Relaxed structures from a DFT study of WOCl4 adsorbed on bare Ge(100), with buckled dimers (p(2×2))

They can include metastable forms and reference structures, such as a clean host or a free molecule. Learned potentials proposed many of the starting structures, and made any amorphous part.

A slab (Cl4Ge56H16OW), relaxed in r2SCAN+rVV10 with the first 32 atoms held:
78
Lattice="11.3135 0 0 0 11.3135 0 0 0 31" pbc="T T F"
H 3.683 0.842 5.007
H 9.322 0.855 5
H 4.815 1.974 5.007
H 10.459 1.992 5
H 0.855 3.665 5
H 6.498 3.683 5.007
H 1.992 4.802 5
H 7.63 4.815 5.007
H 3.665 6.511 5
H 9.34 6.498 5.007
H 4.802 7.649 5
H 10.472 7.63 5.007
H 0.842 9.34 5.007
H 6.511 9.322 5
H 1.974 10.472 5.007
H 7.649 10.459 5
Ge 2.828 0 5.938
Ge 8.485 0 5.938
Ge 0 2.828 5.938
Ge 5.657 2.828 5.938
Ge 2.828 5.657 5.938
Ge 8.485 5.657 5.938
Ge 0 8.485 5.938
Ge 5.657 8.485 5.938
Ge 1.414 1.414 7.353
Ge 7.071 1.414 7.353
Ge 4.243 4.243 7.353
Ge 9.899 4.243 7.353
Ge 1.414 7.071 7.353
Ge 7.071 7.071 7.353
Ge 4.243 9.899 7.353
Ge 9.899 9.899 7.353
Ge -0.001 0.007 8.756
Ge 8.512 2.793 8.757
Ge 2.796 2.862 8.763
Ge 0 5.649 8.763
Ge 5.646 5.662 8.757
Ge 2.861 8.464 8.755
Ge 8.447 8.522 8.77
Ge 5.68 11.292 8.759
Ge 4.227 1.406 10.079
Ge 7.072 4.217 10.101
Ge 9.879 7.085 10.106
Ge 1.429 9.885 10.104
Ge 9.913 1.395 10.227
Ge 1.402 4.264 10.249
Ge 4.266 7.072 10.224
Ge 7.063 9.92 10.279
Ge 5.657 2.779 11.477
Ge 8.472 5.639 11.496
Ge 11.295 8.496 11.482
Ge 2.856 11.306 11.484
Ge 11.279 2.852 11.676
Ge 2.789 5.736 11.672
Ge 5.641 8.478 11.714
Ge 8.537 11.308 11.715
Ge 4.332 4.292 12.948
Ge 1.375 1.287 12.957
Ge 7.183 1.599 13.024
Ge 9.761 4.216 13.082
Ge 7.237 7.148 13.081
Ge 1.454 7.279 13.089
Ge 4.03 9.81 13.051
Ge 9.936 9.764 13.056
Ge 10.623 6.381 13.831
Ge 6.481 4.991 13.918
Ge 5.395 0.275 14.062
Ge 3.159 2.493 14.099
Ge 0.571 10.671 14.273
Ge 8.111 3.22 14.735
Ge 8.951 8.09 14.66
Ge 2.415 8.911 14.79
W 4.357 1.452 16.104
Cl 11.088 0.169 16.158
Cl 6.009 10.902 16.238
Cl 2.449 3.075 16.274
O 5.513 2.634 16.42
Cl 3.24 0.292 17.731

A slab (Cl4Ge56H16OW), relaxed in r2SCAN+rVV10 with the first 32 atoms held:
78
Lattice="11.3135 0 0 0 11.3135 0 0 0 31" pbc="T T F"
H 3.683 0.842 5.007
H 9.322 0.855 5
H 4.815 1.974 5.007
H 10.459 1.992 5
H 0.855 3.665 5
H 6.498 3.683 5.007
H 1.992 4.802 5
H 7.63 4.815 5.007
H 3.665 6.511 5
H 9.34 6.498 5.007
H 4.802 7.649 5
H 10.472 7.63 5.007
H 0.842 9.34 5.007
H 6.511 9.322 5
H 1.974 10.472 5.007
H 7.649 10.459 5
Ge 2.828 0 5.938
Ge 8.485 0 5.938
Ge 0 2.828 5.938
Ge 5.657 2.828 5.938
Ge 2.828 5.657 5.938
Ge 8.485 5.657 5.938
Ge 0 8.485 5.938
Ge 5.657 8.485 5.938
Ge 1.414 1.414 7.353
Ge 7.071 1.414 7.353
Ge 4.243 4.243 7.353
Ge 9.899 4.243 7.353
Ge 1.414 7.071 7.353
Ge 7.071 7.071 7.353
Ge 4.243 9.899 7.353
Ge 9.899 9.899 7.353
Ge 11.306 0.016 8.76
Ge 8.521 2.789 8.752
Ge 2.788 2.868 8.761
Ge 0.003 5.659 8.767
Ge 5.649 5.66 8.758
Ge 2.873 8.444 8.758
Ge 8.443 8.525 8.767
Ge 5.672 11.292 8.759
Ge 4.242 1.434 10.072
Ge 7.114 4.241 10.085
Ge 9.877 7.1 10.107
Ge 1.442 9.887 10.08
Ge 9.901 1.392 10.246
Ge 4.258 7.041 10.249
Ge 1.392 4.262 10.255
Ge 7.046 9.909 10.274
Ge 5.681 2.813 11.441
Ge 2.847 0.014 11.47
Ge 8.473 5.685 11.504
Ge 0.018 8.508 11.481
Ge 8.482 0.003 11.722
Ge 11.244 2.876 11.689
Ge 2.797 5.677 11.712
Ge 5.658 8.445 11.72
Ge 4.319 4.182 12.947
Ge 1.381 1.36 12.979
Ge 4.05 9.774 13.046
Ge 7.122 1.586 13.057
Ge 9.697 4.202 13.098
Ge 7.204 7.073 13.083
Ge 1.41 7.214 13.069
Ge 9.829 9.73 13.075
Ge 5.057 0.524 13.772
Ge 10.582 6.34 13.843
Ge 0.652 10.541 13.909
Ge 3.306 2.243 14.145
Ge 6.29 5.045 14.147
Ge 8.895 8.033 14.686
Ge 2.389 8.862 14.722
Ge 8.03 3.229 14.771
Cl 2.14 4.93 15.586
O 5.356 2.723 16.074
Cl 5.28 5.65 16.183
W 3.852 3.473 16.358
Cl 2.53 1.557 16.919
Cl 3.697 3.831 18.599

A slab (Cl4Ge56H16OW), relaxed in r2SCAN+rVV10 with the first 32 atoms held:
78
Lattice="11.3135 0 0 0 11.3135 0 0 0 31" pbc="T T F"
H 3.683 0.842 5.007
H 9.322 0.855 5
H 4.815 1.974 5.007
H 10.459 1.992 5
H 0.855 3.665 5
H 6.498 3.683 5.007
H 1.992 4.802 5
H 7.63 4.815 5.007
H 3.665 6.511 5
H 9.34 6.498 5.007
H 4.802 7.649 5
H 10.472 7.63 5.007
H 0.842 9.34 5.007
H 6.511 9.322 5
H 1.974 10.472 5.007
H 7.649 10.459 5
Ge 2.828 0 5.938
Ge 8.485 0 5.938
Ge 0 2.828 5.938
Ge 5.657 2.828 5.938
Ge 2.828 5.657 5.938
Ge 8.485 5.657 5.938
Ge 0 8.485 5.938
Ge 5.657 8.485 5.938
Ge 1.414 1.414 7.353
Ge 7.071 1.414 7.353
Ge 4.243 4.243 7.353
Ge 9.899 4.243 7.353
Ge 1.414 7.071 7.353
Ge 7.071 7.071 7.353
Ge 4.243 9.899 7.353
Ge 9.899 9.899 7.353
Ge 5.657 0 8.768
Ge 11.305 0.013 8.76
Ge 8.524 2.79 8.757
Ge 2.785 2.872 8.771
Ge 0.019 5.637 8.76
Ge 5.643 5.666 8.76
Ge 2.867 8.446 8.757
Ge 8.452 8.518 8.761
Ge 4.214 1.442 10.112
Ge 7.086 4.223 10.077
Ge 9.893 7.077 10.075
Ge 1.433 9.884 10.077
Ge 7.054 9.916 10.245
Ge 9.927 1.411 10.254
Ge 1.398 4.259 10.283
Ge 4.246 7.043 10.254
Ge 8.513 5.622 11.444
Ge 0.035 8.457 11.446
Ge 5.669 2.836 11.495
Ge 2.82 11.301 11.495
Ge 8.473 0.022 11.693
Ge 5.635 8.497 11.692
Ge 11.302 2.831 11.752
Ge 2.825 5.668 11.752
Ge 7.154 7.028 12.956
Ge 9.942 9.817 12.957
Ge 1.562 1.442 13.088
Ge 7.118 1.566 13.079
Ge 4.215 4.095 13.088
Ge 9.731 4.233 13.068
Ge 1.424 7.239 13.069
Ge 4.091 9.851 13.079
Ge 4.974 0.682 13.845
Ge 6.38 4.91 13.919
Ge 0.747 10.59 13.92
Ge 10.776 6.193 14.146
Ge 9.011 7.958 14.262
Ge 3.286 2.371 14.691
Ge 8.1 3.227 14.722
Ge 2.43 8.87 14.722
Cl 11.087 5.875 16.319
Cl 7.295 6.491 16.623
Cl 10.482 9.662 16.63
O 7.373 9.599 16.728
W 8.554 8.413 16.815
Cl 9.118 7.84 18.955

A slab (Cl4Ge56H16OW), relaxed in r2SCAN+rVV10 with the first 32 atoms held:
78
Lattice="11.3135 0 0 0 11.3135 0 0 0 31" pbc="T T F"
H 3.683 0.842 5.007
H 9.322 0.855 5
H 4.815 1.974 5.007
H 10.459 1.992 5
H 0.855 3.665 5
H 6.498 3.683 5.007
H 1.992 4.802 5
H 7.63 4.815 5.007
H 3.665 6.511 5
H 9.34 6.498 5.007
H 4.802 7.649 5
H 10.472 7.63 5.007
H 0.842 9.34 5.007
H 6.511 9.322 5
H 1.974 10.472 5.007
H 7.649 10.459 5
Ge 2.828 0 5.938
Ge 8.485 0 5.938
Ge 0 2.828 5.938
Ge 5.657 2.828 5.938
Ge 2.828 5.657 5.938
Ge 8.485 5.657 5.938
Ge 0 8.485 5.938
Ge 5.657 8.485 5.938
Ge 1.414 1.414 7.353
Ge 7.071 1.414 7.353
Ge 4.243 4.243 7.353
Ge 9.899 4.243 7.353
Ge 1.414 7.071 7.353
Ge 7.071 7.071 7.353
Ge 4.243 9.899 7.353
Ge 9.899 9.899 7.353
Ge 11.302 0.012 8.754
Ge 8.518 2.789 8.764
Ge 2.796 2.862 8.762
Ge 0.009 5.655 8.762
Ge 5.645 5.662 8.766
Ge 2.87 8.445 8.754
Ge 8.45 8.525 8.766
Ge 5.682 11.294 8.762
Ge 4.242 1.422 10.079
Ge 7.082 4.217 10.101
Ge 9.877 7.084 10.097
Ge 1.412 9.862 10.069
Ge 1.392 4.256 10.245
Ge 9.916 1.398 10.25
Ge 4.263 7.066 10.254
Ge 7.062 9.918 10.277
Ge 2.837 11.287 11.417
Ge 5.627 2.825 11.498
Ge 8.455 5.683 11.469
Ge 11.292 8.505 11.487
Ge 8.505 0.006 11.736
Ge 11.274 2.866 11.704
Ge 2.799 5.69 11.693
Ge 5.68 8.469 11.738
Ge 1.502 1.365 12.922
Ge 9.694 4.224 13.046
Ge 4.341 4.283 13.002
Ge 4.05 9.833 13.016
Ge 7.152 1.603 13.071
Ge 7.229 7.072 13.068
Ge 1.404 7.207 13.051
Ge 9.882 9.759 13.085
Ge 5.074 0.603 13.824
Ge 10.57 6.362 13.831
Ge 0.661 10.64 14.066
Ge 3.367 2.393 14.201
Ge 6.292 5.118 14.258
Ge 8.065 3.288 14.721
Ge 8.905 8.06 14.67
Ge 2.42 8.868 14.676
Cl 0.42 3.377 15.658
Cl 5.5 5.791 16.194
Cl 0.204 0.198 16.346
W 2.032 1.865 16.31
Cl 3.457 0.042 16.452
O 2.623 2.7 17.635
